Relaxed structures from a DFT study of Sb on Si's site at the coherent twin boundary on (111) in SiC (F-43m)

They can include metastable forms and reference structures, such as a clean host or a free molecule. Learned potentials proposed many of the starting structures, and made any amorphous part.

A guest at one site (C168SbSi167, charge +1), relaxed in r2SCAN:
336
Lattice="9.2414 -5.3355 0 0 10.671 0 0 0 35.2273" pbc="T T T"
C 4.621 -2.668 1.881
C 7.701 -2.667 1.881
C 3.08 0 1.881
C 6.161 0 1.881
C 1.54 2.668 1.881
C 4.62 2.668 1.881
C 7.701 2.668 1.881
C 0 5.336 1.881
C 3.08 5.336 1.881
C 6.161 5.336 1.881
C 1.54 8.004 1.881
C 0 0 2.055
Si 6.158 -3.555 2.52
Si 4.625 -0.891 2.521
Si 7.701 -0.883 2.521
Si 3.083 1.78 2.52
Si 6.156 1.776 2.521
Si 4.615 4.444 2.521
Si 1.54 4.452 2.521
Si 0 7.112 2.52
Si 3.085 7.111 2.521
Si 1.573 -0.908 2.564
Si 0 1.817 2.564
Si 7.668 4.428 2.564
C 6.161 -3.557 4.4
C 1.55 -0.895 4.427
C 4.621 -0.89 4.401
C 7.701 -0.888 4.401
C 0 1.79 4.427
C 3.08 1.778 4.4
C 6.159 1.779 4.401
C 1.539 4.448 4.401
C 4.619 4.445 4.401
C 7.691 4.441 4.427
C 0 7.115 4.4
C 3.082 7.114 4.401
Si 7.697 -4.444 5.047
Si 3.089 -1.783 5.049
Si 6.162 -1.778 5.037
Si 1.544 0.892 5.047
Si 4.62 0.888 5.037
Si 7.7 0.891 5.037
Si 0 3.568 5.049
Si 3.079 3.558 5.037
Si 6.152 3.552 5.049
Si 1.541 6.226 5.037
Si 4.621 6.224 5.037
Si 0 8.888 5.047
C 7.7 -4.446 6.922
C 3.084 -1.781 6.923
C 6.162 -1.779 6.916
C 1.541 0.89 6.922
C 4.62 0.889 6.916
C 7.701 0.89 6.916
C 0 3.562 6.923
C 3.08 3.557 6.916
C 6.157 3.555 6.923
C 1.54 6.226 6.916
C 4.621 6.224 6.916
C 0 8.892 6.922
Si 4.623 -2.669 7.558
Si 7.701 -2.666 7.558
Si 0 0 7.558
Si 3.082 -0.001 7.558
Si 6.161 0 7.554
Si 1.54 2.67 7.558
Si 4.618 2.666 7.558
Si 7.7 2.667 7.558
Si 0 5.339 7.558
Si 3.08 5.336 7.554
Si 6.159 5.335 7.558
Si 1.542 8.003 7.558
C 4.622 -2.668 9.442
C 7.701 -2.667 9.442
C 0 0 9.442
C 3.081 0 9.442
C 6.161 0 9.44
C 1.54 2.668 9.442
C 4.619 2.667 9.442
C 7.701 2.668 9.442
C 0 5.337 9.442
C 3.08 5.336 9.44
C 6.161 5.335 9.442
C 1.541 8.003 9.442
Si 7.701 -4.446 10.072
Si 3.081 -1.779 10.072
Si 6.161 -1.778 10.072
Si 1.54 0.89 10.072
Si 4.621 0.889 10.072
Si 7.701 0.89 10.072
Si 0 3.558 10.072
Si 3.08 3.557 10.072
Si 6.16 3.557 10.072
Si 1.541 6.225 10.072
Si 4.621 6.225 10.072
Si 0 8.892 10.072
C 7.701 -4.446 11.952
C 3.081 -1.778 11.952
C 6.161 -1.778 11.953
C 1.54 0.89 11.952
C 4.621 0.889 11.953
C 7.701 0.889 11.953
C 0 3.557 11.952
C 3.08 3.557 11.953
C 6.161 3.557 11.952
C 1.541 6.225 11.953
C 4.621 6.225 11.953
C 0 8.893 11.952
Si 6.161 -3.557 12.583
Si 1.54 -0.889 12.582
Si 4.621 -0.889 12.583
Si 7.701 -0.889 12.583
Si 0 1.779 12.582
Si 3.081 1.779 12.583
Si 6.161 1.779 12.583
Si 1.54 4.447 12.583
Si 4.621 4.446 12.583
Si 7.701 4.446 12.582
Si 0 7.114 12.583
Si 3.081 7.114 12.583
C 6.161 -3.557 14.465
C 1.54 -0.889 14.465
C 4.621 -0.889 14.465
C 7.701 -0.889 14.465
C 0 1.779 14.465
C 3.081 1.779 14.465
C 6.161 1.779 14.465
C 1.54 4.447 14.465
C 4.621 4.447 14.465
C 7.701 4.447 14.465
C 0 7.114 14.465
C 3.081 7.114 14.465
Si 4.621 -2.667 15.093
Si 7.701 -2.667 15.093
Si 0 0 15.093
Si 3.081 0 15.093
Si 6.161 0 15.093
Si 1.54 2.668 15.093
Si 4.621 2.668 15.093
Si 7.701 2.668 15.093
Si 0 5.336 15.093
Si 3.081 5.336 15.093
Si 6.161 5.336 15.093
Si 1.54 8.004 15.093
C 4.621 -2.667 16.978
C 7.701 -2.667 16.978
C 0 0 16.978
C 3.081 0 16.978
C 6.161 0 16.978
C 1.54 2.668 16.978
C 4.621 2.668 16.978
C 7.701 2.668 16.978
C 0 5.336 16.978
C 3.081 5.336 16.978
C 6.161 5.336 16.978
C 1.54 8.004 16.978
Si 7.701 -4.446 17.604
Si 3.081 -1.778 17.604
Si 6.161 -1.778 17.604
Si 1.54 0.89 17.604
Si 4.621 0.89 17.604
Si 7.701 0.89 17.604
Si 0 3.557 17.604
Si 3.081 3.557 17.604
Si 6.161 3.557 17.604
Si 1.54 6.225 17.604
Si 4.621 6.225 17.604
Si 0 8.893 17.604
C 7.701 -4.446 19.491
C 3.081 -1.778 19.491
C 6.161 -1.778 19.491
C 1.54 0.89 19.491
C 4.621 0.89 19.491
C 7.701 0.89 19.491
C 0 3.557 19.491
C 3.08 3.557 19.491
C 6.161 3.557 19.491
C 1.54 6.225 19.491
C 4.621 6.225 19.491
C 0 8.893 19.491
Si 6.161 -3.557 20.115
Si 1.54 -0.889 20.115
Si 4.621 -0.889 20.115
Si 7.701 -0.889 20.115
Si 0 1.779 20.115
Si 3.081 1.779 20.115
Si 6.161 1.779 20.115
Si 1.54 4.447 20.115
Si 4.621 4.447 20.115
Si 7.701 4.447 20.115
Si 0 7.114 20.115
Si 3.081 7.114 20.115
C 6.161 -3.556 22.004
C 1.54 -0.889 22.004
C 4.621 -0.889 22.004
C 7.701 -0.889 22.004
C 0 1.779 22.004
C 3.08 1.779 22.004
C 6.161 1.779 22.004
C 1.54 4.447 22.004
C 4.621 4.447 22.004
C 7.701 4.447 22.004
C 0 7.114 22.004
C 3.08 7.115 22.004
Si 4.621 -2.667 22.626
Si 7.701 -2.667 22.626
Si 0 0.001 22.626
Si 3.08 0.001 22.626
Si 6.161 0.001 22.626
Si 1.54 2.668 22.626
Si 4.621 2.668 22.626
Si 7.701 2.668 22.626
Si 0 5.336 22.626
Si 3.08 5.336 22.626
Si 6.161 5.336 22.626
Si 1.54 8.004 22.626
C 4.62 -2.667 24.516
C 7.701 -2.667 24.516
C 0 0.001 24.516
C 3.08 0.001 24.516
C 6.161 0.001 24.516
C 1.54 2.668 24.516
C 4.621 2.668 24.516
C 7.701 2.668 24.516
C 0 5.336 24.516
C 3.08 5.336 24.516
C 6.161 5.336 24.516
C 1.54 8.004 24.516
Si 7.701 -4.446 25.141
Si 3.08 -1.778 25.141
Si 6.161 -1.778 25.142
Si 1.54 0.89 25.141
Si 4.621 0.89 25.142
Si 7.701 0.89 25.142
Si 0 3.557 25.141
Si 3.08 3.558 25.142
Si 6.161 3.558 25.141
Si 1.54 6.225 25.142
Si 4.62 6.225 25.142
Si 0 8.893 25.141
C 7.701 -4.446 27.038
C 3.079 -1.777 27.037
C 6.16 -1.778 27.039
C 1.54 0.89 27.038
C 4.621 0.89 27.039
C 7.701 0.889 27.039
C 0 3.556 27.037
C 3.081 3.558 27.039
C 6.162 3.558 27.037
C 1.54 6.225 27.039
C 4.62 6.226 27.039
C 0 8.893 27.038
Si 4.618 -2.666 27.654
Si 7.701 -2.667 27.655
Si 0 0.001 27.655
Si 3.08 0.001 27.655
Si 6.161 0.001 27.658
Si 1.54 2.668 27.655
Si 4.623 2.67 27.654
Si 7.701 2.668 27.655
Si 0 5.333 27.654
Si 3.08 5.336 27.658
Si 6.16 5.336 27.655
Si 1.54 8.004 27.655
C 4.615 -2.664 29.546
C 7.699 -2.668 29.549
C 3.08 0.002 29.549
C 1.541 2.668 29.549
C 4.626 2.672 29.546
C 7.702 2.667 29.549
C 0 5.329 29.546
C 6.16 5.338 29.549
C 1.538 8.003 29.549
C 0 0.001 29.55
C 6.16 0.001 29.552
C 3.08 5.336 29.552
Si 6.152 -3.552 30.16
Si 1.54 -0.889 30.165
Si 4.619 -0.887 30.171
Si 7.7 -0.891 30.171
Si 0 1.78 30.165
Si 3.088 1.784 30.16
Si 6.162 1.779 30.171
Si 1.54 4.445 30.171
Si 4.622 4.448 30.171
Si 7.7 4.446 30.165
Si 0 7.105 30.16
Si 3.078 7.115 30.171
C 6.142 -3.546 32.049
C 3.098 1.79 32.049
C -0.001 7.093 32.049
C 1.539 -0.888 32.068
C 4.617 -0.885 32.067
C 7.699 -0.894 32.067
C 0 1.778 32.068
C 6.165 1.78 32.067
C 1.541 4.442 32.067
C 7.702 4.447 32.068
C 4.624 4.451 32.067
C 3.075 7.116 32.067
Si 7.673 -4.43 32.643
Si 1.567 0.906 32.643
Si 0 8.862 32.643
Si 3.081 -1.779 32.691
Si 6.154 -1.772 32.688
Si 4.628 0.893 32.688
Si 7.699 0.881 32.688
Si 0 3.559 32.691
Si 3.086 3.563 32.688
Si 6.159 3.557 32.691
Si 1.541 6.217 32.688
Si 4.612 6.228 32.688
C 7.561 -4.365 34.53
C 1.68 0.97 34.53
C 0 8.731 34.53
C 3.075 -1.775 34.588
C 6.141 -1.763 34.584
C 4.643 0.899 34.584
C 7.697 0.865 34.584
C 0 3.552 34.588
C 3.099 3.573 34.584
C 6.165 3.56 34.588
C 1.543 6.201 34.584
C 4.597 6.234 34.584
Si 4.616 -2.665 35.222
Si 7.673 -2.617 35.222
Sb 0 0 35.221
Si 3.137 -0.001 35.222
Si 6.16 0 35.22
Si 7.671 2.619 35.222
Si 1.567 2.718 35.222
Si 4.625 2.671 35.222
Si -0.001 5.331 35.222
Si 3.08 5.336 35.22
Si 6.103 5.335 35.222
Si 1.57 7.955 35.222
